Relaxed structures from a DFT study of CH3CH(CH3)NCCH2 adsorbed on Al/Ni-terminated NiAl(110)

They can include metastable forms and reference structures, such as a clean host or a free molecule. Learned potentials proposed many of the starting structures, and made any amorphous part.

A slab (Al32C5H9NNi32), relaxed in rev-vdW-DF2 with the first 32 atoms held:
79
Lattice="9.9787 0 0 -3.3262 9.408 0 0 0 25" pbc="T T F"
Ni 0 0 6
Al 2.495 0 6
Ni 4.989 0 6
Al 7.484 0 6
Al -0.832 2.352 6
Ni 1.663 2.352 6
Al 4.158 2.352 6
Ni 6.652 2.352 6
Ni -1.663 4.704 6
Al 0.832 4.704 6
Ni 3.326 4.704 6
Al 5.821 4.704 6
Al -2.495 7.056 6
Ni 0 7.056 6
Al 2.495 7.056 6
Ni 4.989 7.056 6
Al 0.832 1.176 8.037
Ni 3.326 1.176 8.037
Al 5.821 1.176 8.037
Ni 8.316 1.176 8.037
Ni 0 3.528 8.037
Al 2.495 3.528 8.037
Ni 4.989 3.528 8.037
Al 7.484 3.528 8.037
Al -0.832 5.88 8.037
Ni 1.663 5.88 8.037
Al 4.158 5.88 8.037
Ni 6.653 5.88 8.037
Ni -1.663 8.232 8.037
Al 0.832 8.232 8.037
Ni 3.326 8.232 8.037
Al 5.821 8.232 8.037
Al 2.489 0.003 10.022
Ni 4.997 0.033 9.995
Al 7.481 0 10.033
Al 9.132 2.324 10.02
Al 4.16 2.373 10.046
Ni 6.639 2.359 10.016
Al 5.819 4.71 10.042
Al 7.478 7.041 10.042
Ni 5.001 7.053 10.022
Ni 6.643 9.378 10.007
Ni 1.671 2.38 10.07
Ni -1.637 4.698 10.091
Al 0.83 4.713 10.138
Ni 3.285 4.705 10.121
Ni -0.016 7.031 10.081
Al 2.501 7.073 10.055
Ni 3.312 1.187 11.93
Ni -1.67 8.226 11.936
Ni 8.286 1.138 11.963
Ni -0.081 3.387 12.013
Ni 5.009 3.558 11.972
Ni 6.65 5.874 11.982
Al 0.842 8.328 12.05
Ni 3.355 8.3 11.979
Al 0.811 1.117 12.085
Ni 1.735 6.058 12.054
Al 5.807 1.205 12.162
Al 7.462 3.507 12.156
Al 4.177 5.921 12.16
Al 5.828 8.224 12.172
Al 2.551 3.508 12.273
Al -0.877 5.914 12.257
C 0.77 4.24 13.514
N 0.419 5.576 13.685
C 1.783 3.605 14.289
H 1.702 2.527 14.45
H 1.145 8.163 14.595
H -0.635 7.952 14.659
H 2.332 4.137 15.074
C 0.5 6.133 15.071
C 0.321 7.641 15.111
H -1.571 5.687 15.547
H 1.5 5.902 15.471
H -0.447 4.348 15.907
C -0.566 5.44 15.927
H 0.327 7.983 16.157
H -0.499 5.779 16.971

A slab (Al32C5H9NNi32), relaxed in rev-vdW-DF2 with the first 32 atoms held:
79
Lattice="9.9787 0 0 -3.3262 9.408 0 0 0 25" pbc="T T F"
Ni 0 0 6
Al 2.495 0 6
Ni 4.989 0 6
Al 7.484 0 6
Al -0.832 2.352 6
Ni 1.663 2.352 6
Al 4.158 2.352 6
Ni 6.652 2.352 6
Ni -1.663 4.704 6
Al 0.832 4.704 6
Ni 3.326 4.704 6
Al 5.821 4.704 6
Al -2.495 7.056 6
Ni 0 7.056 6
Al 2.495 7.056 6
Ni 4.989 7.056 6
Al 0.832 1.176 8.037
Ni 3.326 1.176 8.037
Al 5.821 1.176 8.037
Ni 8.316 1.176 8.037
Ni 0 3.528 8.037
Al 2.495 3.528 8.037
Ni 4.989 3.528 8.037
Al 7.484 3.528 8.037
Al -0.832 5.88 8.037
Ni 1.663 5.88 8.037
Al 4.158 5.88 8.037
Ni 6.653 5.88 8.037
Ni -1.663 8.232 8.037
Al 0.832 8.232 8.037
Ni 3.326 8.232 8.037
Al 5.821 8.232 8.037
Al 2.498 0.001 10.028
Al -0.811 2.372 10.042
Ni 1.695 2.369 10
Al 4.178 2.357 10.047
Al 0.832 4.704 10.032
Ni 3.337 4.69 10.018
Al 5.826 4.699 10.043
Ni 8.309 4.72 10.019
Ni -0.028 7.044 10.012
Al 2.472 7.032 10.023
Al 7.471 7.049 10.043
Ni 5.008 0.012 10.073
Ni 6.669 2.306 10.121
Ni 4.971 7.074 10.088
Al 4.16 9.402 10.14
Ni 6.639 9.393 10.071
Ni 3.352 1.171 11.943
Ni -1.669 8.231 11.943
Ni 8.462 1.324 12.024
Ni 5.008 3.541 11.977
Ni 0.055 3.58 11.976
Ni 1.632 5.837 11.965
Ni 6.642 5.872 11.979
Ni 3.194 8.097 12.033
Al 0.926 1.217 12.072
Al 7.51 3.564 12.149
Al 0.774 8.194 12.098
Al 2.524 3.525 12.168
Al 4.143 5.846 12.159
Al -0.847 5.885 12.174
Al 5.858 8.198 12.205
Al 5.795 1.204 12.288
C 3.747 9.192 13.533
N 5.131 9.342 13.599
C 6.161 0.505 14.34
H 5.165 0.082 14.492
H 0.28 0.052 14.568
H 9.122 2.34 14.742
C 9.2 0.164 14.88
H 6.488 1.209 15.108
H 5.76 7.464 15.415
C 9.068 1.552 15.508
C 5.562 8.448 15.868
H 8.136 1.673 16.077
H -0.075 1.705 16.209
H 4.509 8.479 16.184
H 6.193 8.549 16.763

A slab (Al32C5H9NNi32), relaxed in rev-vdW-DF2 with the first 32 atoms held:
79
Lattice="9.9787 0 0 -3.3262 9.408 0 0 0 25" pbc="T T F"
Ni 0 0 6
Al 2.495 0 6
Ni 4.989 0 6
Al 7.484 0 6
Al -0.832 2.352 6
Ni 1.663 2.352 6
Al 4.158 2.352 6
Ni 6.652 2.352 6
Ni -1.663 4.704 6
Al 0.832 4.704 6
Ni 3.326 4.704 6
Al 5.821 4.704 6
Al -2.495 7.056 6
Ni 0 7.056 6
Al 2.495 7.056 6
Ni 4.989 7.056 6
Al 0.832 1.176 8.037
Ni 3.326 1.176 8.037
Al 5.821 1.176 8.037
Ni 8.316 1.176 8.037
Ni 0 3.528 8.037
Al 2.495 3.528 8.037
Ni 4.989 3.528 8.037
Al 7.484 3.528 8.037
Al -0.832 5.88 8.037
Ni 1.663 5.88 8.037
Al 4.158 5.88 8.037
Ni 6.653 5.88 8.037
Ni -1.663 8.232 8.037
Al 0.832 8.232 8.037
Ni 3.326 8.232 8.037
Al 5.821 8.232 8.037
Al 2.515 0.023 10.023
Ni 5.014 0.015 10.009
Al 7.495 0.009 10.045
Ni 6.658 2.342 10.019
Ni 1.653 2.363 10.017
Al 4.157 2.353 10.032
Al 9.142 2.354 10.041
Al 0.815 4.697 10.049
Ni 3.298 4.686 9.998
Al 2.49 7.057 10.023
Ni -1.673 4.746 10.118
Al 5.807 4.693 10.053
Ni -0.021 7.038 10.072
Ni 5.005 7.079 10.079
Al 7.477 7.057 10.129
Ni -3.312 9.386 10.09
Ni 1.647 5.891 11.94
Ni 3.325 8.232 11.94
Ni 3.354 1.216 11.964
Ni 8.324 1.182 11.979
Ni -0.019 3.504 11.973
Ni 4.936 3.478 11.973
Ni 6.518 5.768 12.036
Ni -1.561 8.34 12.01
Al 7.455 3.498 12.145
Al 4.071 5.84 12.06
Al 0.876 8.27 12.089
Al 0.846 1.201 12.154
Al 5.834 1.172 12.168
Al 2.465 3.531 12.164
Al -0.795 5.835 12.293
Al 5.774 8.262 12.254
C -2.086 7.269 13.529
N 6.519 7.175 13.7
C -1.159 6.534 14.321
H -0.168 6.965 14.481
H 3.945 7.538 14.711
H 4.814 5.092 14.764
H 6.526 4.768 15.075
H -1.49 5.846 15.107
C 6.001 6.898 15.08
H 5.032 8.848 15.233
C 5.688 5.426 15.345
C 4.792 7.783 15.372
H 6.819 7.2 15.758
H 5.46 5.284 16.413
H 4.464 7.633 16.412

A slab (Al32C5H9NNi32), relaxed in rev-vdW-DF2 with the first 32 atoms held:
79
Lattice="9.9787 0 0 -3.3262 9.408 0 0 0 25" pbc="T T F"
Ni 0 0 6
Al 2.495 0 6
Ni 4.989 0 6
Al 7.484 0 6
Al -0.832 2.352 6
Ni 1.663 2.352 6
Al 4.158 2.352 6
Ni 6.652 2.352 6
Ni -1.663 4.704 6
Al 0.832 4.704 6
Ni 3.326 4.704 6
Al 5.821 4.704 6
Al -2.495 7.056 6
Ni 0 7.056 6
Al 2.495 7.056 6
Ni 4.989 7.056 6
Al 0.832 1.176 8.037
Ni 3.326 1.176 8.037
Al 5.821 1.176 8.037
Ni 8.316 1.176 8.037
Ni 0 3.528 8.037
Al 2.495 3.528 8.037
Ni 4.989 3.528 8.037
Al 7.484 3.528 8.037
Al -0.832 5.88 8.037
Ni 1.663 5.88 8.037
Al 4.158 5.88 8.037
Ni 6.653 5.88 8.037
Ni -1.663 8.232 8.037
Al 0.832 8.232 8.037
Ni 3.326 8.232 8.037
Al 5.821 8.232 8.037
Al 7.474 0.033 10.035
Ni 9.949 0.003 10.014
Ni -1.634 4.702 10.01
Al 0.846 4.673 10.038
Al 5.839 4.739 10.021
Ni 0.002 7.011 10.004
Al -2.492 7.059 10.017
Al 2.496 7.057 10.03
Ni 4.993 7.102 10.002
Al -0.851 9.374 10.024
Ni 4.991 0.024 10.084
Ni 1.707 2.337 10.129
Al 9.143 2.349 10.052
Ni 6.598 2.372 10.139
Ni 3.334 4.678 10.086
Al 4.153 2.352 10.184
Ni 1.68 5.831 11.945
Ni 3.314 8.295 11.942
Ni 8.274 1.187 11.994
Ni 0.026 3.508 11.982
Ni 6.703 5.965 11.951
Ni -1.712 8.148 11.967
Ni 3.173 0.857 12.069
Al 7.565 3.569 12.145
Ni 5.183 3.832 12.085
Al 4.15 6.012 12.067
Al 0.825 8.101 12.078
Al 0.771 1.129 12.153
Al -0.811 5.851 12.178
Al 5.801 8.259 12.182
Al 5.776 1.19 12.269
Al 2.49 3.514 12.268
C 4.014 2.962 13.483
N 4.356 1.545 13.568
C 4.83 3.882 14.16
H 4.442 4.862 14.453
H 0.828 8.28 14.646
H 2.492 8.932 14.737
H 5.684 3.546 14.763
H 2.164 0.4 14.922
C 4.24 1.028 14.972
C 1.471 9.032 15.138
H 2.385 2.117 15.366
C 2.801 1.105 15.481
H 4.858 1.705 15.591
H 1.494 8.774 16.208
H 2.765 0.837 16.548

A slab (Al32C5H9NNi32), relaxed in rev-vdW-DF2 with the first 32 atoms held:
79
Lattice="9.9787 0 0 -3.3262 9.408 0 0 0 25" pbc="T T F"
Ni 0 0 6
Al 2.495 0 6
Ni 4.989 0 6
Al 7.484 0 6
Al -0.832 2.352 6
Ni 1.663 2.352 6
Al 4.158 2.352 6
Ni 6.652 2.352 6
Ni -1.663 4.704 6
Al 0.832 4.704 6
Ni 3.326 4.704 6
Al 5.821 4.704 6
Al -2.495 7.056 6
Ni 0 7.056 6
Al 2.495 7.056 6
Ni 4.989 7.056 6
Al 0.832 1.176 8.037
Ni 3.326 1.176 8.037
Al 5.821 1.176 8.037
Ni 8.316 1.176 8.037
Ni 0 3.528 8.037
Al 2.495 3.528 8.037
Ni 4.989 3.528 8.037
Al 7.484 3.528 8.037
Al -0.832 5.88 8.037
Ni 1.663 5.88 8.037
Al 4.158 5.88 8.037
Ni 6.653 5.88 8.037
Ni -1.663 8.232 8.037
Al 0.832 8.232 8.037
Ni 3.326 8.232 8.037
Al 5.821 8.232 8.037
Ni 6.682 2.349 10.014
Al 9.158 2.319 10.035
Al 4.178 2.386 10.024
Al 0.831 4.703 10.03
Ni 3.325 4.749 10.004
Al 5.818 4.7 10.017
Ni 8.312 4.658 10.002
Al 7.466 7.02 10.021
Al 2.481 7.086 10.038
Ni 4.961 7.058 10.01
Ni 4.946 0.015 10.128
Al 7.489 0.003 10.052
Ni 1.661 2.328 10.084
Ni -0.007 7.082 10.085
Ni -3.271 9.388 10.139
Al 2.5 0 10.184
Ni 0.013 3.464 11.942
Ni 1.647 5.928 11.945
Ni 8.359 1.165 11.994
Ni 5.039 3.611 11.967
Ni 6.603 5.794 11.951
Ni 3.301 8.252 11.981
Ni 3.481 1.495 12.07
Al 2.502 3.658 12.079
Al -0.824 5.748 12.066
Ni -1.856 7.927 12.085
Al 5.74 8.191 12.145
Al 5.882 1.222 12.153
Al 7.504 3.5 12.182
Al 4.137 5.909 12.178
Al 0.878 1.162 12.271
Al 0.837 8.245 12.267
C -0.686 8.796 13.483
N 2.299 0.805 13.57
C -1.503 7.876 14.16
H -1.115 6.895 14.453
H 2.495 3.476 14.649
H 0.834 2.818 14.746
H -2.356 8.212 14.763
H 4.491 1.954 14.922
C 2.417 1.32 14.974
C 1.857 2.722 15.144
H 4.276 0.235 15.359
C 3.858 1.245 15.479
H 1.803 0.64 15.593
H 1.837 2.979 16.214
H 3.896 1.51 16.547
